Relaxed surfaces of BaGeB2O6 (R-3c)

Miller indices refer to the conventional cell with roughly a = 4.8 Å, c = 34.3 Å. A slab's termination, or an adsorbate's site, needn't be the most stable one. Unless it was free, the lattice is the bulk crystal's, which may come from another functional.

A (01-18) slab (16 B, 8 Ba, 8 Ge and 48 O atoms), relaxed in r2SCAN+rVV10:
80
Lattice="4.8423 0 0 0 15.9898 0 0 0 27.1253" pbc="T T F"
O 2.297 7.24 8.256
O 2.545 15.234 8.256
O 3.513 3.21 8.588
O 1.329 11.205 8.588
B 2.544 6.061 8.808
B 2.299 14.056 8.808
Ba 0.013 0.27 8.92
Ba 4.83 8.265 8.92
O 1.169 2.766 9.038
O 3.912 5.725 9.032
O 3.674 10.761 9.038
O 0.931 13.72 9.032
B 2.522 2.625 9.341
Ge 0.048 4.207 9.307
B 2.32 10.62 9.341
Ge 4.794 12.202 9.307
O 1.577 5.254 9.441
O 3.265 13.249 9.441
O 2.896 1.707 10.294
O 1.946 9.702 10.294
O 4.546 4.071 11.075
O 0.297 12.066 11.075
O 0.967 0.281 11.526
O 3.875 8.276 11.526
B 0.051 3.02 11.918
B 4.792 11.015 11.918
Ba 2.412 5.392 12.027
O 1.312 7.802 12.021
Ba 2.43 13.387 12.027
O 3.531 15.797 12.021
Ge 2.445 1.327 12.068
Ge 2.397 9.322 12.068
O 1.38 2.869 12.188
O 3.462 10.864 12.188
B 4.818 7.658 12.322
B 0.025 15.653 12.322
O 3.931 2.371 12.63
O 0.911 10.366 12.63
O 4.438 6.699 13.228
O 0.404 14.694 13.228
O 2.017 1.015 13.897
O 2.825 9.01 13.897
O 1.51 5.343 14.495
O 3.333 13.338 14.495
B 2.397 0.055 14.803
B 2.446 8.05 14.803
O 3.801 4.844 14.937
O 1.041 12.839 14.937
Ba 4.834 2.321 15.099
Ge 0.024 6.387 15.057
O 1.11 7.906 15.104
Ba 0.009 10.316 15.099
Ge 4.819 14.382 15.057
O 3.733 15.901 15.104
B 2.472 4.694 15.207
B 2.371 12.689 15.207
O 3.389 7.433 15.599
O 1.454 15.428 15.599
O 2.124 3.642 16.05
O 2.718 11.637 16.05
O 0.475 6.006 16.831
O 4.367 14.001 16.831
O 3.998 2.459 17.684
O 0.844 10.454 17.684
Ge 2.469 3.506 17.818
B 0.101 5.088 17.784
Ge 2.373 11.501 17.818
B 4.741 13.083 17.784
O 1.491 1.988 18.094
O 3.59 4.947 18.087
O 3.352 9.983 18.094
O 1.253 12.942 18.087
Ba 2.434 7.443 18.206
Ba 2.408 15.438 18.206
B 0.123 1.652 18.317
B 4.72 9.647 18.317
O 1.092 4.503 18.537
O 3.751 12.498 18.537
O 4.719 0.474 18.87
O 0.124 8.469 18.87

A (0001) slab (8 B, 4 Ba, 4 Ge and 24 O atoms), relaxed in r2SCAN+rVV10:
40
Lattice="4.8423 0 0 0 8.3871 0 0 0 27.2289" pbc="T T F"
Ba 0.061 0.126 8.42
O 2.659 0.085 9.486
O 3.548 2.273 9.613
O 3.516 5.972 9.572
O 0.94 6.588 9.652
B 2.48 1.453 9.756
O 1.187 1.84 9.837
O 0.42 4.313 9.836
B 4.824 5.578 9.75
Ge 2.43 6.934 10.717
Ge 4.827 2.878 10.847
B 0.037 0.016 11.764
O 3.934 7.404 11.764
O 1.376 8.096 11.79
O 4.47 1.32 11.898
O 3.633 3.806 11.932
B 2.333 4.221 11.859
O 2.052 5.566 11.911
O 1.327 3.314 12.089
Ba 2.414 1.398 13.614
Ba 4.78 5.591 13.614
O 1.327 7.868 15.14
O 4.47 1.476 15.331
O 2.052 5.617 15.318
O 3.633 7.377 15.297
O 1.376 3.087 15.438
B 2.333 6.961 15.37
B 0.037 2.779 15.465
O 3.934 3.779 15.465
Ge 4.827 8.305 16.382
Ge 2.43 4.249 16.512
O 1.187 0.956 17.392
O 0.42 6.87 17.393
B 2.48 1.342 17.473
B 4.824 5.605 17.479
O 3.548 0.523 17.615
O 0.94 4.594 17.577
O 2.659 2.71 17.743
O 3.516 5.211 17.657
Ba 0.061 2.669 18.809

A (01-18) slab (24 B, 12 Ba, 12 Ge and 72 O atoms), relaxed in r2SCAN+rVV10 with the first 40 atoms held:
120
Lattice="4.8423 0 0 0 15.9898 0 0 0 33.1201" pbc="T T F"
O 2.036 1.081 13.895
O 2.806 9.076 13.895
O 1.474 5.313 14.578
O 3.368 13.308 14.578
B 2.421 0.094 14.77
B 2.421 8.089 14.77
Ba 0 2.39 15.061
O 3.754 4.847 15.055
Ge 0 6.388 15.061
O 1.089 7.929 15.067
Ba 0 10.385 15.061
O 1.089 12.842 15.055
Ge 0 14.383 15.061
O 3.754 15.924 15.067
B 2.421 4.687 15.353
B 2.421 12.682 15.353
O 3.368 7.462 15.544
O 1.474 15.457 15.544
O 2.036 3.699 16.228
O 2.806 11.694 16.228
O 0.385 6.143 16.892
O 4.457 14.138 16.892
O 3.895 2.381 17.576
O 0.947 10.376 17.576
B 0 5.156 17.767
B 0 13.151 17.767
O 1.333 1.914 18.053
Ge 2.421 3.455 18.059
O 3.51 4.996 18.065
Ba 2.421 7.452 18.059
O 3.51 9.909 18.053
Ge 2.421 11.45 18.059
O 1.333 12.991 18.065
Ba 2.421 15.447 18.059
B 0 1.754 18.35
B 0 9.749 18.35
O 0.947 4.529 18.542
O 3.895 12.524 18.542
O 4.457 0.766 19.225
O 0.385 8.761 19.225
O 2.292 7.25 8.267
O 2.55 15.245 8.267
O 3.521 3.209 8.589
O 1.321 11.204 8.589
B 2.552 6.068 8.806
B 2.29 14.063 8.806
Ba 0.019 0.282 8.918
Ba 4.823 8.277 8.918
O 1.173 2.78 9.033
O 3.93 5.732 8.974
O 3.669 10.775 9.033
O 0.913 13.727 8.974
B 2.526 2.629 9.336
Ge 0.056 4.224 9.294
B 2.316 10.624 9.336
Ge 4.786 12.219 9.294
O 1.599 5.26 9.46
O 3.243 13.255 9.46
O 2.889 1.697 10.283
O 1.953 9.691 10.283
O 4.529 4.104 11.058
O 0.313 12.099 11.058
O 0.971 0.268 11.544
O 3.871 8.263 11.544
B 0.034 3.042 11.886
B 4.808 11.037 11.886
O 1.311 7.81 12.05
O 3.532 15.805 12.05
Ge 2.442 1.339 12.06
O 1.363 2.877 12.144
Ba 2.381 5.382 12.077
Ge 2.4 9.334 12.06
O 3.48 10.872 12.144
Ba 2.461 13.377 12.077
B 4.817 7.645 12.334
B 0.026 15.64 12.334
O 3.913 2.405 12.604
O 0.929 10.4 12.604
O 4.446 6.655 13.222
O 0.396 14.65 13.222
O 2.817 3.188 19.898
O 2.025 11.183 19.898
O 3.35 7.438 20.516
O 1.492 15.433 20.516
B 2.447 2.198 20.786
B 2.396 10.193 20.786
Ba 0.04 4.461 21.043
O 1.058 6.966 20.976
Ba 4.802 12.456 21.043
O 3.784 14.961 20.976
Ge 0.021 0.509 21.06
O 1.111 2.033 21.07
Ge 4.821 8.504 21.06
O 3.732 10.028 21.07
B 2.387 6.801 21.234
B 2.455 14.796 21.234
O 3.392 1.579 21.576
O 1.45 9.574 21.576
O 2.735 5.739 22.062
O 2.108 13.734 22.062
O 0.468 0.151 22.837
O 4.374 8.146 22.837
O 0.822 4.583 23.66
O 4.02 12.578 23.66
Ge 2.365 5.619 23.826
B 4.737 7.213 23.784
Ge 2.478 13.614 23.826
B 0.105 15.208 23.784
O 3.334 4.111 24.146
O 1.248 7.063 24.087
O 1.509 12.106 24.146
O 3.594 15.058 24.087
Ba 2.441 1.566 24.202
Ba 2.402 9.561 24.202
B 4.712 3.775 24.314
B 0.131 11.769 24.314
O 3.742 6.634 24.531
O 1.1 14.629 24.531
O 0.129 2.592 24.853
O 4.713 10.587 24.853
